Relaxed point defects in SrY2Se4 (Pnma)

Each is one defect in a periodic cell, named by the atoms that it adds and removes. Nearby atoms may have rearranged, and its site needn't be the most stable one. Unless it was free, the lattice is the bulk crystal's, which may come from another functional.

Se in place of one Sr atom (Se49Sr11Y24, charge +2), relaxed in r2SCAN+rVV10:
84
Lattice="0 -12.381 0 -12.5242 0 0 0 0 -14.9015" pbc="T T T"
Se -10.869 -9.282 -14.453
Se -10.872 -5.161 -14.467
Se -10.862 -1.037 -14.451
Se -7.347 -9.249 -13.764
Se -7.344 -1.069 -13.76
Se -7.329 -5.161 -13.745
Y -1.001 -9.244 -13.502
Y -0.999 -1.07 -13.498
Y -1.011 -5.157 -13.429
Y -5.516 -11.35 -13.314
Y -5.402 -7.244 -13.312
Y -5.401 -3.079 -13.317
Sr -9.452 -7.245 -12.556
Sr -9.45 -3.078 -12.56
Se -3.641 -9.371 -12.268
Se -3.655 -5.16 -12.317
Se -3.639 -0.95 -12.268
Se -12.466 -11.343 -11.707
Se -0.301 -7.248 -11.687
Se -0.298 -3.066 -11.684
Se -9.811 -11.354 -11.611
Se -6.977 -11.345 -10.816
Se -6.573 -7.244 -10.699
Se -6.574 -3.071 -10.702
Se -9.879 -9.416 -10.059
Se -9.973 -5.158 -10.06
Se -9.875 -0.891 -10.081
Sr -3.303 -7.227 -9.948
Sr -3.3 -3.096 -9.947
Sr -3.243 -11.35 -9.846
Y -11.813 -7.145 -9.111
Y -11.817 -3.181 -9.101
Y -7.296 -5.158 -8.981
Y -11.818 -11.348 -8.896
Y -7.169 -9.279 -8.889
Y -7.169 -1.035 -8.891
Se -1.126 -9.291 -8.622
Se -1.188 -5.162 -8.609
Se -1.121 -1.026 -8.621
Se -4.582 -9.313 -7.894
Se -4.647 -5.159 -7.918
Se -4.581 -1.006 -7.899
Se -7.945 -7.247 -7.097
Se -7.948 -3.065 -7.102
Se -7.888 -11.349 -7.044
Se -11.407 -7.231 -6.326
Se -11.408 -3.092 -6.323
Se -11.386 -11.35 -6.203
Y -5.245 -7.207 -5.993
Y -5.247 -3.11 -5.998
Y -5.24 -11.352 -5.931
Y -0.814 -9.268 -5.757
Y -0.806 -5.158 -5.772
Y -0.814 -1.048 -5.757
Sr -9.26 -9.281 -4.981
Sr -9.296 -5.159 -5.008
Sr -9.26 -1.037 -4.98
Se -2.585 -11.349 -4.871
Se -2.605 -7.216 -4.888
Se -2.607 -3.101 -4.892
Se -5.965 -9.263 -4.258
Se -6.034 -5.157 -4.3
Se -5.967 -1.058 -4.257
Se -12.219 -9.299 -3.199
Se -12.217 -5.161 -3.216
Se -12.218 -1.026 -3.199
Se -8.832 -11.351 -2.611
Se -8.85 -7.219 -2.598
Se -8.852 -3.101 -2.596
Sr -3.025 -9.287 -2.452
Sr -3.022 -5.159 -2.458
Sr -3.025 -1.028 -2.452
Y -7.08 -5.162 -1.654
Y -7.077 -9.285 -1.644
Y -7.078 -1.038 -1.643
Y -11.476 -7.233 -1.47
Y -11.479 -3.089 -1.467
Y -11.436 -11.35 -1.427
Se -5.132 -11.351 -1.193
Se -5.125 -7.212 -1.218
Se -5.127 -3.112 -1.226
Se -1.617 -11.349 -0.406
Se -1.644 -7.211 -0.429
Se -1.646 -3.102 -0.425

Se in place of one Sr atom (Se49Sr11Y24, charge -2), loosely relaxed in r2SCAN+rVV10:
84
Lattice="0 -12.381 0 -12.5242 0 0 0 0 -14.9015" pbc="T T T"
Se -10.915 -9.286 -14.536
Se -10.896 -5.173 -14.501
Se -10.9 -1.07 -14.527
Se -7.4 -9.286 -13.799
Se -7.415 -5.174 -13.777
Se -7.397 -1.088 -13.786
Y -1.032 -9.34 -13.508
Y -1.045 -5.172 -13.501
Y -1.012 -1.045 -13.489
Y -5.502 -7.262 -13.311
Y -5.486 -3.107 -13.311
Y -5.584 -11.377 -13.245
Sr -9.527 -7.299 -12.541
Sr -9.533 -2.976 -12.453
Se -3.705 -9.291 -12.416
Se -3.693 -5.193 -12.369
Se -3.69 -1.074 -12.435
Se -0.329 -7.258 -11.761
Se -0.509 -11.375 -11.701
Se -0.343 -3.12 -11.726
Se -9.585 -9.935 -10.855
Se -6.628 -7.246 -10.69
Se -6.574 -3.152 -10.686
Se -6.282 -11.442 -10.567
Se -9.997 -5.192 -10.07
Sr -3.202 -11.372 -9.978
Sr -3.356 -7.266 -9.966
Sr -3.287 -3.076 -9.989
Se -9.916 -1.144 -9.915
Y -11.615 -11.325 -9.28
Y -11.983 -7.039 -9.16
Y -11.742 -3.063 -9.126
Y -7.292 -9.371 -8.985
Y -7.345 -5.195 -8.922
Y -7.262 -1.074 -8.944
Se -1.177 -9.273 -8.682
Se -10.05 -8.944 -8.73
Se -1.11 -1.014 -8.665
Se -1.271 -5.059 -8.585
Se -4.624 -9.307 -7.897
Se -4.66 -5.186 -7.938
Se -4.574 -1.093 -7.878
Se -7.843 -11.418 -7.007
Se -7.871 -3.13 -6.998
Se -7.795 -7.203 -6.941
Se -11.415 -11.405 -6.363
Se -11.409 -7.213 -6.342
Se -11.388 -3.127 -6.322
Y -5.193 -11.387 -6.009
Y -5.174 -7.249 -5.997
Y -5.207 -3.131 -6.003
Y -0.781 -9.327 -5.876
Y -0.794 -1.051 -5.863
Y -0.791 -5.159 -5.795
Sr -9.266 -9.323 -5.058
Sr -9.263 -5.184 -5.018
Sr -9.297 -1.055 -5.039
Se -2.551 -11.371 -4.899
Se -2.531 -7.251 -4.886
Se -2.565 -3.113 -4.877
Se -5.893 -9.323 -4.249
Se -5.877 -5.184 -4.231
Se -5.896 -1.064 -4.243
Se -12.167 -9.327 -3.287
Se -12.184 -1.041 -3.27
Se -12.175 -5.178 -3.249
Se -8.809 -11.377 -2.652
Se -8.823 -7.253 -2.633
Se -8.822 -3.121 -2.63
Sr -3.008 -9.315 -2.497
Sr -3.019 -5.183 -2.492
Sr -3.013 -1.051 -2.488
Y -7.049 -9.322 -1.66
Y -7.058 -5.189 -1.674
Y -7.05 -1.056 -1.651
Y -11.431 -11.371 -1.466
Y -11.484 -7.269 -1.505
Y -11.477 -3.091 -1.495
Se -5.119 -11.378 -1.166
Se -5.122 -7.242 -1.207
Se -5.12 -3.136 -1.21
Se -1.615 -11.377 -0.522
Se -1.643 -7.237 -0.507
Se -1.64 -3.127 -0.503

Se in place of one Sr atom (Se49Sr11Y24, charge -4), loosely relaxed in r2SCAN+rVV10:
84
Lattice="0 -12.381 0 -12.5242 0 0 0 0 -14.9015" pbc="T T T"
Se -10.914 -9.278 -14.533
Se -10.906 -5.166 -14.47
Se -10.893 -1.065 -14.508
Se -7.385 -9.252 -13.871
Se -7.422 -5.145 -13.811
Se -7.402 -1.079 -13.812
Y -1.031 -9.309 -13.498
Y -1.037 -5.179 -13.472
Y -0.998 -1.024 -13.472
Y -5.543 -7.216 -13.326
Y -5.498 -3.095 -13.335
Y -5.638 -11.354 -13.187
Se -3.686 -9.239 -12.505
Se -3.67 -1.06 -12.481
Se -3.711 -5.176 -12.367
Sr -9.551 -3.052 -12.415
Sr -9.563 -8.051 -12.002
Se -0.321 -11.334 -11.73
Se -0.369 -7.265 -11.7
Se -0.413 -3.116 -11.706
Se -8.89 -11.074 -10.91
Se -6.654 -7.232 -10.707
Se -6.615 -3.084 -10.724
Se -5.756 -11.29 -10.463
Se -10.068 -5.224 -10.065
Sr -2.893 -11.362 -9.98
Sr -3.362 -7.285 -9.977
Sr -3.352 -3.043 -9.978
Se -10.04 -1.465 -9.753
Y -11.298 -11.323 -9.348
Y -7.404 -0.776 -9.252
Y -7.335 -9.43 -9.068
Y -11.909 -3.212 -9.068
Se -10.04 -8.826 -9.014
Y -11.992 -7.085 -9.023
Y -7.431 -5.131 -8.953
Se -1.125 -9.307 -8.621
Se -1.086 -1.023 -8.638
Se -1.403 -5.129 -8.524
Se -4.743 -5.151 -7.977
Se -4.612 -9.235 -7.869
Se -4.649 -1.056 -7.934
Se -7.902 -3.042 -7.068
Se -7.849 -11.379 -7.011
Se -7.842 -7.176 -6.986
Se -11.387 -11.361 -6.374
Se -11.44 -3.129 -6.272
Se -11.493 -7.13 -6.202
Y -5.189 -11.359 -6.079
Y -5.277 -3.069 -6.068
Y -5.234 -7.203 -6.021
Y -0.789 -1.014 -5.857
Y -0.788 -9.294 -5.837
Y -0.855 -5.132 -5.746
Sr -9.306 -9.264 -5.159
Sr -9.253 -5.133 -5.074
Sr -9.283 -1.026 -5.087
Se -2.565 -11.347 -4.881
Se -2.594 -7.231 -4.854
Se -2.618 -3.055 -4.879
Se -5.903 -9.303 -4.28
Se -5.913 -5.123 -4.254
Se -5.918 -1.012 -4.268
Se -12.2 -1.029 -3.25
Se -12.195 -9.305 -3.24
Se -12.251 -5.148 -3.188
Se -8.827 -11.342 -2.677
Se -8.837 -7.216 -2.671
Se -8.845 -3.087 -2.643
Sr -3.02 -9.291 -2.477
Sr -3.025 -5.146 -2.482
Sr -3.023 -1.023 -2.479
Y -7.051 -9.289 -1.718
Y -7.074 -5.153 -1.687
Y -7.056 -1.017 -1.676
Y -11.432 -11.366 -1.452
Y -11.462 -7.225 -1.465
Y -11.49 -3.091 -1.457
Se -5.125 -11.348 -1.151
Se -5.127 -7.204 -1.234
Se -5.126 -3.096 -1.243
Se -1.613 -11.365 -0.51
Se -1.637 -7.217 -0.5
Se -1.654 -3.104 -0.476

Se in place of one Sr atom (Se49Sr11Y24, charge +1, atomic moments summing to 0.7 μB), relaxed in r2SCAN+rVV10:
84
Lattice="0 -12.381 0 -12.5242 0 0 0 0 -14.9015" pbc="T T T"
Se -10.919 -1.073 -14.562
Se -10.854 -9.327 -14.49
Se -10.855 -5.185 -14.491
Se -7.336 -9.239 -13.73
Se -7.341 -5.176 -13.71
Se -7.407 -1.048 -13.709
Y -0.987 -9.221 -13.553
Y -1.117 -1.131 -13.587
Y -0.992 -5.18 -13.434
Y -5.394 -7.243 -13.271
Y -5.437 -3.076 -13.267
Y -5.545 -11.333 -13.239
Sr -9.461 -3.143 -12.545
Sr -9.461 -7.367 -12.432
Se -3.578 -9.351 -12.311
Se -3.635 -5.138 -12.321
Se -3.637 -0.981 -12.305
Se -10.269 -11.99 -12.07
Se -0.05 -11.461 -11.768
Se -0.243 -3.048 -11.756
Se -0.273 -7.254 -11.71
Se -6.537 -7.212 -10.661
Se -6.552 -3.065 -10.664
Se -6.454 -11.308 -10.584
Se -9.946 -5.121 -10.061
Se -9.894 -0.949 -10.097
Se -9.947 -9.233 -9.885
Sr -3.286 -7.214 -9.922
Sr -3.277 -3.072 -9.918
Sr -3.4 -11.321 -9.811
Y -11.717 -7.185 -9.104
Y -11.798 -3.144 -9.135
Y -11.688 -11.217 -8.947
Y -7.276 -9.256 -8.892
Y -7.293 -5.14 -8.936
Y -7.11 -0.985 -8.892
Se -1.142 -9.282 -8.662
Se -1.167 -5.14 -8.656
Se -1.075 -0.967 -8.673
Se -4.635 -5.131 -7.878
Se -4.615 -9.252 -7.83
Se -4.541 -1.021 -7.817
Se -7.933 -3.031 -7.068
Se -7.9 -11.356 -7.014
Se -7.907 -7.179 -7.006
Se -11.428 -7.21 -6.302
Se -11.418 -3.079 -6.338
Se -11.41 -11.332 -6.215
Y -5.253 -7.191 -5.967
Y -5.254 -3.087 -5.96
Y -5.243 -11.315 -5.919
Y -0.848 -9.252 -5.809
Y -0.827 -5.145 -5.831
Y -0.83 -1.026 -5.825
Sr -9.269 -9.261 -4.996
Sr -9.283 -5.14 -5.006
Sr -9.274 -1.021 -4.978
Se -2.583 -11.339 -4.859
Se -2.594 -7.197 -4.871
Se -2.59 -3.088 -4.877
Se -5.948 -9.254 -4.206
Se -5.975 -5.13 -4.227
Se -5.955 -1.025 -4.21
Se -12.2 -5.214 -3.259
Se -12.226 -9.268 -3.242
Se -12.21 -1.055 -3.22
Se -8.83 -11.339 -2.604
Se -8.827 -7.215 -2.598
Se -8.841 -3.09 -2.584
Sr -3.05 -9.278 -2.463
Sr -3.062 -5.16 -2.484
Sr -3.058 -1.025 -2.483
Y -7.072 -9.28 -1.603
Y -7.078 -5.156 -1.617
Y -11.492 -3.181 -1.555
Y -7.079 -1.017 -1.602
Y -11.467 -11.317 -1.513
Y -11.443 -7.252 -1.475
Se -5.118 -7.201 -1.177
Se -5.134 -3.09 -1.165
Se -5.13 -11.349 -1.146
Se -1.623 -11.349 -0.454
Se -1.625 -7.206 -0.466
Se -1.644 -3.159 -0.496

Se in place of one Sr atom (Se49Sr11Y24, charge -1, atomic moments summing to 0.7 μB), loosely relaxed in r2SCAN+rVV10:
84
Lattice="0 -12.381 0 -12.5242 0 0 0 0 -14.9015" pbc="T T T"
Se -10.905 -9.286 -14.524
Se -10.89 -5.172 -14.49
Se -10.903 -1.061 -14.51
Se -7.378 -9.278 -13.805
Se -7.405 -5.168 -13.765
Se -7.388 -1.061 -13.776
Y -1.031 -9.331 -13.509
Y -1.035 -5.173 -13.488
Y -1.011 -1.041 -13.481
Y -5.556 -11.359 -13.316
Y -5.481 -7.247 -13.317
Y -5.486 -3.097 -13.298
Sr -9.513 -7.28 -12.547
Sr -9.531 -2.979 -12.469
Se -3.708 -9.301 -12.387
Se -3.685 -5.185 -12.366
Se -3.711 -1.029 -12.386
Se -0.292 -7.269 -11.754
Se -0.469 -11.356 -11.694
Se -0.353 -3.114 -11.718
Se -9.524 -10.074 -11.029
Se -6.626 -7.26 -10.693
Se -6.592 -3.133 -10.678
Se -6.508 -11.394 -10.634
Se -9.991 -5.188 -10.073
Sr -3.183 -11.357 -9.974
Sr -3.33 -7.248 -9.964
Sr -3.297 -3.08 -9.982
Se -9.933 -1.166 -9.934
Y -11.639 -11.403 -9.26
Y -11.969 -7.029 -9.145
Y -11.754 -3.085 -9.12
Se -10.004 -9.051 -8.959
Y -7.181 -9.314 -8.904
Y -7.346 -5.194 -8.932
Y -7.321 -1.1 -8.9
Se -1.142 -9.284 -8.683
Se -1.131 -1.025 -8.651
Se -1.271 -5.069 -8.591
Se -4.565 -9.309 -7.883
Se -4.668 -5.184 -7.935
Se -4.619 -1.057 -7.93
Se -7.857 -11.391 -7.009
Se -7.821 -7.225 -6.956
Se -7.887 -3.141 -6.995
Se -11.394 -11.398 -6.366
Se -11.379 -7.234 -6.369
Se -11.389 -3.131 -6.317
Y -5.201 -11.391 -5.994
Y -5.177 -7.236 -5.984
Y -5.207 -3.123 -6.009
Y -0.773 -9.328 -5.868
Y -0.782 -5.17 -5.792
Y -0.78 -1.045 -5.844
Sr -9.277 -9.323 -5.023
Sr -9.276 -5.186 -5.001
Sr -9.297 -1.054 -5.017
Se -2.556 -11.37 -4.9
Se -2.535 -7.248 -4.886
Se -2.561 -3.115 -4.893
Se -5.895 -9.316 -4.254
Se -5.893 -5.172 -4.24
Se -5.907 -1.067 -4.247
Se -12.169 -9.322 -3.272
Se -12.184 -5.179 -3.243
Se -12.188 -1.046 -3.248
Se -8.814 -11.374 -2.637
Se -8.829 -7.248 -2.618
Se -8.832 -3.122 -2.614
Sr -3.002 -9.309 -2.49
Sr -3.019 -5.174 -2.475
Sr -3.008 -1.053 -2.484
Y -7.055 -9.314 -1.672
Y -7.064 -5.185 -1.667
Y -7.066 -1.06 -1.652
Y -11.431 -11.371 -1.453
Y -11.483 -7.259 -1.495
Y -11.479 -3.095 -1.479
Se -5.123 -11.38 -1.195
Se -5.125 -7.239 -1.208
Se -5.129 -3.128 -1.193
Se -1.62 -11.375 -0.503
Se -1.641 -7.237 -0.484
Se -1.642 -3.117 -0.476

Se in place of one Sr atom (Se49Sr11Y24, charge -3, atomic moments summing to 0.7 μB), loosely relaxed in r2SCAN+rVV10:
84
Lattice="0 -12.381 0 -12.5242 0 0 0 0 -14.9015" pbc="T T T"
Se -10.914 -9.274 -14.53
Se -10.889 -5.176 -14.47
Se -10.896 -1.061 -14.514
Se -7.366 -9.278 -13.851
Se -7.422 -5.184 -13.779
Se -7.391 -1.093 -13.792
Y -1.022 -9.317 -13.493
Y -1.03 -5.171 -13.474
Y -1.005 -1.028 -13.479
Y -5.51 -7.256 -13.324
Y -5.492 -3.119 -13.318
Y -5.58 -11.375 -13.248
Se -3.68 -1.084 -12.46
Se -3.699 -9.284 -12.421
Se -3.691 -5.193 -12.367
Sr -9.532 -3.009 -12.432
Sr -9.554 -7.542 -12.263
Se -0.483 -11.355 -11.702
Se -0.336 -7.256 -11.71
Se -0.354 -3.105 -11.715
Se -9.345 -10.377 -11.093
Se -6.625 -7.252 -10.702
Se -6.565 -3.178 -10.686
Se -6.145 -11.52 -10.554
Sr -3.131 -11.362 -9.967
Sr -3.354 -7.265 -9.959
Se -10.025 -5.156 -10.042
Sr -3.292 -3.061 -9.989
Se -9.907 -1.224 -9.871
Y -11.458 -11.246 -9.356
Y -7.37 -9.454 -9.108
Y -11.996 -7.031 -9.054
Y -11.779 -3.06 -9.103
Se -10.035 -8.813 -8.94
Y -7.379 -5.218 -8.922
Y -7.257 -1.099 -8.95
Se -1.171 -9.266 -8.655
Se -1.078 -0.966 -8.663
Se -1.314 -5.028 -8.555
Se -4.666 -9.311 -7.931
Se -4.688 -5.187 -7.94
Se -4.561 -1.108 -7.861
Se -7.86 -11.422 -7.039
Se -7.833 -7.218 -6.96
Se -7.872 -3.135 -6.992
Se -11.391 -11.355 -6.393
Se -11.406 -3.106 -6.298
Se -11.472 -7.138 -6.241
Y -5.204 -11.378 -6.04
Y -5.212 -7.258 -6.028
Y -5.216 -3.136 -5.994
Y -0.781 -9.295 -5.864
Y -0.785 -1.005 -5.868
Y -0.827 -5.127 -5.768
Sr -9.298 -9.297 -5.125
Sr -9.274 -5.176 -5.025
Sr -9.3 -1.039 -5.048
Se -2.562 -11.347 -4.896
Se -2.573 -7.237 -4.882
Se -2.579 -3.069 -4.857
Se -5.9 -9.326 -4.27
Se -5.917 -1.049 -4.255
Se -5.894 -5.192 -4.236
Se -12.186 -9.313 -3.265
Se -12.183 -1.023 -3.26
Se -12.217 -5.159 -3.208
Se -8.82 -11.361 -2.664
Se -8.834 -7.246 -2.65
Se -8.832 -3.116 -2.632
Sr -3.003 -9.299 -2.489
Sr -3.016 -5.168 -2.482
Sr -3.009 -1.036 -2.48
Y -7.047 -9.31 -1.691
Y -7.069 -5.186 -1.671
Y -7.061 -1.047 -1.66
Y -11.474 -7.248 -1.475
Y -11.479 -3.087 -1.47
Y -11.431 -11.355 -1.449
Se -5.12 -11.379 -1.181
Se -5.117 -7.228 -1.225
Se -5.127 -3.128 -1.222
Se -1.617 -11.364 -0.512
Se -1.643 -7.221 -0.49
Se -1.642 -3.116 -0.483

Se in place of one Y atom (Se49Sr12Y23, charge -1), loosely relaxed in r2SCAN+rVV10:
84
Lattice="0 -12.381 0 -12.5242 0 0 0 0 -14.9015" pbc="T T T"
Se -2.388 -11.349 -14.854
Se -10.924 -9.317 -14.481
Se -10.92 -1.013 -14.485
Se -10.885 -5.166 -14.431
Se -7.294 -9.341 -13.765
Se -7.378 -5.164 -13.761
Se -7.295 -0.988 -13.762
Y -5.109 -11.355 -13.455
Y -1.041 -9.315 -13.413
Y -1.035 -5.16 -13.385
Y -1.041 -1.002 -13.416
Y -5.438 -7.237 -13.276
Y -5.438 -3.089 -13.28
Sr -9.448 -11.354 -12.553
Sr -9.485 -7.258 -12.466
Sr -9.479 -3.072 -12.467
Se -3.678 -5.162 -12.299
Se -3.663 -9.195 -12.185
Se -3.661 -1.134 -12.187
Se -0.292 -11.35 -11.644
Se -0.306 -7.225 -11.639
Se -0.304 -3.093 -11.642
Se -6.472 -11.36 -10.756
Se -6.596 -7.211 -10.699
Se -6.593 -3.121 -10.702
Se -9.91 -9.296 -10.042
Se -9.937 -5.166 -10.035
Se -9.908 -1.03 -10.044
Sr -3.24 -11.357 -9.901
Sr -3.196 -7.206 -9.88
Sr -3.192 -3.125 -9.881
Y -11.67 -11.353 -9.095
Y -11.677 -7.234 -9.064
Y -11.673 -3.092 -9.069
Y -7.23 -9.323 -9.001
Y -7.23 -1.014 -8.999
Y -7.285 -5.165 -8.941
Se -1.093 -9.294 -8.593
Se -1.091 -1.031 -8.593
Se -1.069 -5.161 -8.548
Se -4.59 -9.294 -7.888
Se -4.604 -5.169 -7.912
Se -4.588 -1.044 -7.891
Se -7.874 -11.358 -7.079
Se -7.876 -7.241 -7.06
Se -7.88 -3.094 -7.058
Se -11.387 -11.356 -6.259
Se -11.39 -7.268 -6.208
Se -11.395 -3.066 -6.211
Y -5.239 -11.362 -5.978
Y -5.209 -7.227 -6.004
Y -5.211 -3.109 -6.007
Y -0.814 -9.322 -5.807
Y -0.82 -1.012 -5.808
Y -0.779 -5.168 -5.735
Sr -9.186 -9.313 -5.042
Sr -9.246 -5.167 -5.022
Sr -9.199 -1.021 -5.04
Se -2.589 -11.358 -4.846
Se -2.555 -7.242 -4.839
Se -2.558 -3.092 -4.843
Se -5.928 -9.254 -4.275
Se -5.945 -5.167 -4.262
Se -5.924 -1.086 -4.27
Se -12.297 -9.414 -3.114
Se -12.228 -5.168 -3.146
Se -12.26 -0.925 -3.129
Se -8.744 -11.36 -2.787
Se -8.89 -7.209 -2.623
Se -8.885 -3.126 -2.625
Sr -3.08 -9.308 -2.397
Sr -3.026 -5.163 -2.417
Sr -3.082 -1.018 -2.4
Se -11.869 -11.363 -1.682
Y -7.183 -9.339 -1.692
Y -7.077 -5.168 -1.668
Y -7.181 -0.999 -1.689
Se -5.283 -11.358 -1.378
Y -11.488 -7.262 -1.387
Y -11.481 -3.073 -1.386
Se -5.169 -7.244 -1.194
Se -5.165 -3.094 -1.198
Se -1.653 -7.219 -0.402
Se -1.645 -3.098 -0.407

Se in place of one Y atom (Se49Sr12Y23, charge -3), loosely relaxed in r2SCAN+rVV10:
84
Lattice="0 -12.381 0 -12.5242 0 0 0 0 -14.9015" pbc="T T T"
Se -10.903 -9.281 -14.499
Se -10.922 -5.208 -14.539
Se -10.902 -1.041 -14.517
Se -7.379 -5.171 -13.754
Se -7.413 -9.254 -13.736
Se -7.432 -1.024 -13.742
Y -1.029 -9.348 -13.399
Y -1.054 -5.146 -13.448
Y -1.024 -0.98 -13.398
Y -5.538 -11.343 -13.16
Y -5.449 -7.233 -13.233
Y -5.503 -3.055 -13.187
Sr -9.56 -3.235 -12.66
Sr -9.504 -7.202 -12.417
Se -3.695 -5.145 -12.359
Sr -9.666 -11.259 -12.325
Se -3.696 -9.296 -12.309
Se -3.699 -0.998 -12.328
Se -0.308 -11.353 -11.667
Se -0.33 -7.203 -11.736
Se -0.327 -3.102 -11.719
Se -6.688 -11.328 -10.624
Se -6.504 -7.158 -10.641
Se -6.518 -3.023 -10.594
Se -9.761 -1.296 -10.559
Se -9.891 -9.131 -10.102
Se -9.96 -5.094 -10.043
Sr -2.987 -11.341 -9.86
Sr -3.189 -7.197 -9.872
Sr -3.298 -3.1 -9.886
Y -11.706 -7.249 -9.128
Y -11.675 -2.802 -9.083
Y -7.369 -9.222 -8.93
Y -7.33 -5.095 -8.944
Y -7.611 -0.906 -8.815
Se -1.071 -5.1 -8.671
Se -1.147 -9.178 -8.63
Se -1.388 -1.207 -8.533
Se -10.516 -0.145 -8.423
Se -4.646 -9.252 -7.908
Se -4.627 -5.133 -7.865
Se -4.816 -0.973 -7.919
Se -7.891 -7.161 -6.978
Se -7.924 -3.101 -6.958
Se -7.806 -11.176 -6.85
Se -11.396 -7.205 -6.293
Se -11.365 -11.384 -6.168
Se -11.428 -3.151 -6.234
Y -5.172 -11.314 -6.002
Y -5.221 -7.211 -5.996
Y -5.232 -3.033 -6.009
Y -0.8 -9.286 -5.93
Y -0.847 -5.162 -5.892
Y -0.803 -1.048 -5.864
Sr -9.309 -9.253 -4.978
Sr -9.321 -5.149 -4.988
Sr -9.314 -1.008 -5.039
Se -2.537 -11.341 -4.871
Se -2.569 -7.235 -4.873
Se -2.596 -3.095 -4.853
Se -5.865 -9.25 -4.182
Se -5.917 -5.129 -4.232
Se -5.904 -0.995 -4.206
Se -12.192 -9.308 -3.274
Se -12.239 -5.179 -3.241
Se -12.255 -1.046 -3.207
Se -8.826 -11.339 -2.577
Se -8.837 -7.211 -2.567
Se -8.844 -3.082 -2.574
Sr -3.01 -9.284 -2.48
Sr -3.007 -5.156 -2.473
Sr -3.012 -1.025 -2.461
Y -7.044 -5.143 -1.665
Y -7.045 -9.283 -1.636
Y -7.05 -1.018 -1.633
Y -11.494 -11.359 -1.487
Y -11.533 -7.257 -1.511
Y -11.532 -3.1 -1.506
Se -5.136 -11.339 -1.094
Se -5.13 -7.206 -1.149
Se -5.136 -3.086 -1.125
Se -1.639 -11.342 -0.492
Se -1.651 -7.243 -0.46
Se -1.653 -3.088 -0.456

Se in place of one Y atom (Se49Sr12Y23, charge -5), relaxed in r2SCAN+rVV10:
84
Lattice="0 -12.381 0 -12.5242 0 0 0 0 -14.9015" pbc="T T T"
Se -10.833 -9.248 -14.485
Se -10.862 -5.108 -14.46
Se -10.869 -1.011 -14.468
Se -7.395 -9.232 -13.799
Se -7.372 -5.121 -13.842
Se -7.398 -1.003 -13.837
Y -0.98 -9.282 -13.426
Y -0.994 -5.132 -13.423
Y -1.001 -0.932 -13.426
Y -5.47 -7.199 -13.268
Y -5.486 -3.04 -13.303
Y -5.521 -11.301 -13.235
Se -3.679 -9.257 -12.376
Sr -9.48 -7.182 -12.399
Se -3.682 -5.134 -12.434
Sr -9.491 -3.09 -12.376
Se -3.698 -0.959 -12.416
Sr -9.669 -11.378 -12.228
Se -0.285 -11.291 -11.751
Se -0.252 -7.203 -11.745
Se -0.416 -3.043 -11.684
Se -6.694 -11.332 -10.735
Se -6.556 -7.155 -10.71
Se -6.537 -3.08 -10.712
Se -9.861 -9.207 -10.15
Sr -3.319 -3.046 -10.066
Se -9.918 -1.178 -10.095
Se -9.963 -5.108 -10.029
Sr -2.892 -11.272 -9.888
Sr -3.135 -7.2 -9.92
Y -11.597 -7.345 -9.056
Y -7.352 -9.249 -8.993
Y -12.014 -2.864 -9.019
Y -7.416 -1.016 -8.951
Y -7.359 -5.101 -8.931
Se -0.95 -5.365 -8.777
Se -0.694 -0.433 -8.664
Se -1.159 -9.112 -8.589
Se -4.699 -0.836 -8.096
Se -4.661 -9.248 -7.97
Se -4.671 -5.231 -8.027
Se -2.189 -2.937 -7.343
Se -7.889 -11.291 -7.032
Se -7.885 -7.191 -7.024
Se -7.67 -3.056 -6.967
Se -11.262 -3.059 -6.272
Se -11.376 -7.143 -6.233
Se -11.323 -11.282 -6.118
Y -5.211 -11.311 -6.081
Y -4.73 -3.016 -6.123
Y -5.178 -7.182 -6.047
Y -0.697 -9.308 -5.896
Y -0.889 -4.97 -5.911
Y -0.794 -0.998 -5.89
Sr -9.249 -5.097 -5.054
Sr -9.29 -0.959 -5.062
Sr -9.315 -9.257 -5.04
Se -2.579 -11.301 -4.892
Se -2.54 -7.168 -4.897
Se -5.912 -9.246 -4.274
Se -5.83 -5.067 -4.319
Se -2.454 -3.05 -4.299
Se -5.825 -1.016 -4.306
Se -12.224 -9.212 -3.169
Se -12.132 -5.143 -3.24
Se -12.152 -0.983 -3.19
Se -8.781 -11.309 -2.596
Se -8.785 -7.17 -2.607
Se -8.793 -3.05 -2.596
Sr -2.942 -9.231 -2.532
Sr -2.936 -5.181 -2.374
Sr -2.949 -0.924 -2.379
Y -6.964 -5.11 -1.766
Y -7.017 -9.246 -1.689
Y -6.968 -0.993 -1.749
Y -11.44 -11.306 -1.478
Y -11.448 -7.173 -1.47
Y -11.484 -3.057 -1.492
Se -5.096 -11.283 -1.159
Se -5.088 -7.202 -1.188
Se -5.077 -3.055 -1.185
Se -1.596 -11.278 -0.495
Se -1.59 -7.196 -0.44
Se -1.593 -3.058 -0.403
